Relaxed structures from a DFT study of the reaction GeH4(g) → GeH3* + H* (dissociative adsorption) at the two atoms of one dimer (bare Si and bare Si) on otherwise Cl-covered Si(001)-2×1

They can include metastable forms and reference structures, such as a clean host or a free molecule. Learned potentials proposed many of the starting structures, and made any amorphous part.

A slab (Cl14GeH36Si112), relaxed in r2SCAN+rVV10 with the first 64 atoms held:
163
Lattice="15.3748 0 0 0 15.3748 0 0 0 25" pbc="T T F"
H 1.922 0.789 6
H 5.766 0.789 6
H 9.609 0.789 6
H 13.453 0.789 6
H 1.922 3.055 6
H 5.766 3.055 6
H 9.609 3.055 6
H 13.453 3.055 6
H 1.922 4.633 6
H 5.766 4.633 6
H 9.609 4.633 6
H 13.453 4.633 6
H 1.922 6.899 6
H 5.766 6.899 6
H 9.609 6.899 6
H 13.453 6.899 6
H 1.922 8.476 6
H 5.766 8.476 6
H 9.609 8.476 6
H 13.453 8.476 6
H 1.922 10.742 6
H 5.766 10.742 6
H 9.609 10.742 6
H 13.453 10.742 6
H 1.922 12.32 6
H 5.766 12.32 6
H 9.609 12.32 6
H 13.453 12.32 6
H 1.922 14.586 6
H 5.766 14.586 6
H 9.609 14.586 6
H 13.453 14.586 6
Si 1.922 1.922 6.968
Si 5.766 1.922 6.968
Si 9.609 1.922 6.968
Si 13.453 1.922 6.968
Si 1.922 5.766 6.968
Si 5.766 5.766 6.968
Si 9.609 5.766 6.968
Si 13.453 5.766 6.968
Si 1.922 9.609 6.968
Si 5.766 9.609 6.968
Si 9.609 9.609 6.968
Si 13.453 9.609 6.968
Si 1.922 13.453 6.968
Si 5.766 13.453 6.968
Si 9.609 13.453 6.968
Si 13.453 13.453 6.968
Si 0 1.922 8.327
Si 3.844 1.922 8.327
Si 7.687 1.922 8.327
Si 11.531 1.922 8.327
Si 0 5.766 8.327
Si 3.844 5.766 8.327
Si 7.687 5.766 8.327
Si 11.531 5.766 8.327
Si 0 9.609 8.327
Si 3.844 9.609 8.327
Si 7.687 9.609 8.327
Si 11.531 9.609 8.327
Si 0 13.453 8.327
Si 3.844 13.453 8.327
Si 7.687 13.453 8.327
Si 11.531 13.453 8.327
Si 3.876 0 9.684
Si 7.661 0 9.686
Si 11.562 0 9.684
Si 15.343 0 9.684
Si 3.874 3.844 9.686
Si 7.655 3.841 9.68
Si 11.562 3.843 9.684
Si 15.337 3.845 9.687
Si 3.873 7.687 9.683
Si 7.664 7.687 9.683
Si 11.566 7.687 9.684
Si 15.34 7.688 9.684
Si 3.874 11.53 9.685
Si 7.656 11.533 9.68
Si 11.565 11.533 9.682
Si 15.337 11.53 9.687
Si 1.922 0 10.963
Si 9.613 0 10.971
Si 1.919 3.844 10.962
Si 9.606 3.839 10.956
Si 1.92 7.687 10.961
Si 9.614 7.687 10.964
Si 1.919 11.53 10.962
Si 9.609 11.539 10.953
Si 5.768 0.001 11.119
Si 13.453 -0.001 11.12
Si 5.769 3.844 11.119
Si 13.447 3.854 11.13
Si 5.769 7.687 11.11
Si 13.454 7.687 11.126
Si 5.769 11.531 11.118
Si 13.447 11.52 11.13
Si 1.922 1.922 12.285
Si 9.617 1.925 12.29
Si 1.917 5.766 12.284
Si 9.643 5.757 12.278
Si 1.918 9.608 12.284
Si 9.649 9.62 12.271
Si 1.922 13.452 12.285
Si 9.617 13.45 12.29
Si 5.769 1.923 12.518
Si 13.451 1.923 12.515
Si 5.772 5.773 12.514
Si 13.426 5.774 12.535
Si 5.77 9.602 12.51
Si 13.425 9.6 12.536
Si 5.768 13.452 12.516
Si 13.451 13.451 12.516
Si 7.801 9.623 13.737
Si 0.092 1.922 13.764
Si 3.752 1.921 13.765
Si 7.785 1.922 13.769
Si 11.444 1.931 13.778
Si 0.085 5.77 13.765
Si 3.752 5.763 13.758
Si 7.798 5.755 13.753
Si 11.416 5.858 13.805
Si 11.415 9.513 13.807
Si 0.086 9.604 13.764
Si 3.753 9.611 13.759
Si 11.444 13.442 13.779
Si 0.092 13.453 13.765
Si 3.752 13.453 13.766
Si 7.783 13.454 13.767
Si 8.694 7.693 14.747
Si 0.712 0 14.978
Si 3.131 0 14.978
Si 8.408 0 14.981
Si 10.827 0 14.981
Si 0.71 3.847 14.974
Si 3.129 3.844 14.974
Si 8.429 3.845 14.966
Si 10.847 3.882 14.964
Si 0.718 7.687 14.983
Si 3.141 7.687 14.967
Si 0.71 11.527 14.974
Si 3.129 11.53 14.974
Si 8.425 11.528 14.958
Si 10.843 11.49 14.964
Si 11.014 7.684 15.292
H 7.785 7.734 16.233
Cl 0.01 0 16.914
Cl 3.837 0 16.914
Cl 11.52 -0.001 16.923
Cl 0.01 3.841 16.912
Cl 3.832 3.847 16.914
Cl 7.685 3.888 16.9
Cl 11.505 3.889 16.925
Cl 0.012 7.687 16.92
Cl 3.916 7.687 16.889
Cl 0.008 11.532 16.912
Cl 3.831 11.526 16.914
Cl 7.666 11.47 16.889
Cl 11.489 11.48 16.93
Cl 7.705 15.369 16.92
Ge 8.285 7.791 17.784
H 9.208 8.984 17.859
H 8.949 6.451 18
H 6.941 7.968 18.471
